Relaxed crystal structures

CaPd (Pm-3m), relaxed in r2SCAN+rVV10:
{"group": "Pm-3m", "cell": {"a": 3.483}, "sites": [["Ca", "1a", 0, 0, 0], ["Pd", "1b", 0.5, 0.5, 0.5]]}

Pd3Pb (Pm-3m), relaxed in r2SCAN+rVV10:
{"group": "Pm-3m", "cell": {"a": 4.05}, "sites": [["Pb", "1a", 0, 0, 0], ["Pd", "3c", 0, 0.5, 0.5]]}

Pd3Tl (Pm-3m), relaxed in r2SCAN+rVV10:
{"group": "Pm-3m", "cell": {"a": 4.025}, "sites": [["Tl", "1a", 0, 0, 0], ["Pd", "3c", 0, 0.5, 0.5]]}

SrPd (Pm-3m), relaxed in r2SCAN+rVV10:
{"group": "Pm-3m", "cell": {"a": 3.678}, "sites": [["Sr", "1a", 0, 0, 0], ["Pd", "1b", 0.5, 0.5, 0.5]]}

YbPd (Pm-3m), relaxed in r2SCAN+rVV10:
{"group": "Pm-3m", "cell": {"a": 3.442}, "sites": [["Yb", "1a", 0, 0, 0], ["Pd", "1b", 0.5, 0.5, 0.5]]}

PdTl (Pm-3m), relaxed in r2SCAN+rVV10:
{"group": "Pm-3m", "cell": {"a": 3.343}, "sites": [["Tl", "1a", 0, 0, 0], ["Pd", "1b", 0.5, 0.5, 0.5]]}

Na3Pd8Pb5 (Pm-3m), relaxed in r2SCAN+rVV10:
{"group": "Pm-3m", "cell": {"a": 6.669}, "sites": [["Pb", "1a", 0, 0, 0], ["Pb", "3c", 0, 0.5, 0.5], ["Pb", "1b", 0.5, 0.5, 0.5], ["Na", "3d", 0.5, 0, 0], ["Pd", "8g", 0.2475, 0.2475, 0.2475]]}

Li5Pd8Pb3 (Pm-3m), relaxed in r2SCAN+rVV10:
{"group": "Pm-3m", "cell": {"a": 6.277}, "sites": [["Li", "1a", 0, 0, 0], ["Li", "3c", 0, 0.5, 0.5], ["Li", "1b", 0.5, 0.5, 0.5], ["Pb", "3d", 0.5, 0, 0], ["Pd", "8g", 0.2628, 0.2628, 0.2628]]}

Li3Pd8Pb5 (Pm-3m), relaxed in r2SCAN+rVV10:
{"group": "Pm-3m", "cell": {"a": 6.54}, "sites": [["Pb", "1a", 0, 0, 0], ["Pb", "3c", 0, 0.5, 0.5], ["Pb", "1b", 0.5, 0.5, 0.5], ["Li", "3d", 0.5, 0, 0], ["Pd", "8g", 0.2423, 0.2423, 0.2423]]}

Na4Pd9Pb3 (Pm-3m), relaxed in r2SCAN+rVV10:
{"group": "Pm-3m", "cell": {"a": 6.511}, "sites": [["Na", "1a", 0, 0, 0], ["Na", "3c", 0, 0.5, 0.5], ["Pd", "1b", 0.5, 0.5, 0.5], ["Pb", "3d", 0.5, 0, 0], ["Pd", "8g", 0.2543, 0.2543, 0.2543]]}

Na2Ca3Pd8Pb3 (Pm-3m), relaxed in r2SCAN+rVV10:
{"group": "Pm-3m", "cell": {"a": 6.756}, "sites": [["Na", "1a", 0, 0, 0], ["Ca", "3c", 0, 0.5, 0.5], ["Na", "1b", 0.5, 0.5, 0.5], ["Pb", "3d", 0.5, 0, 0], ["Pd", "8g", 0.2383, 0.2383, 0.2383]]}

Li5Pd8Bi3 (Pm-3m), relaxed in r2SCAN+rVV10:
{"group": "Pm-3m", "cell": {"a": 6.32}, "sites": [["Li", "1a", 0, 0, 0], ["Li", "3c", 0, 0.5, 0.5], ["Li", "1b", 0.5, 0.5, 0.5], ["Bi", "3d", 0.5, 0, 0], ["Pd", "8g", 0.2647, 0.2647, 0.2647]]}
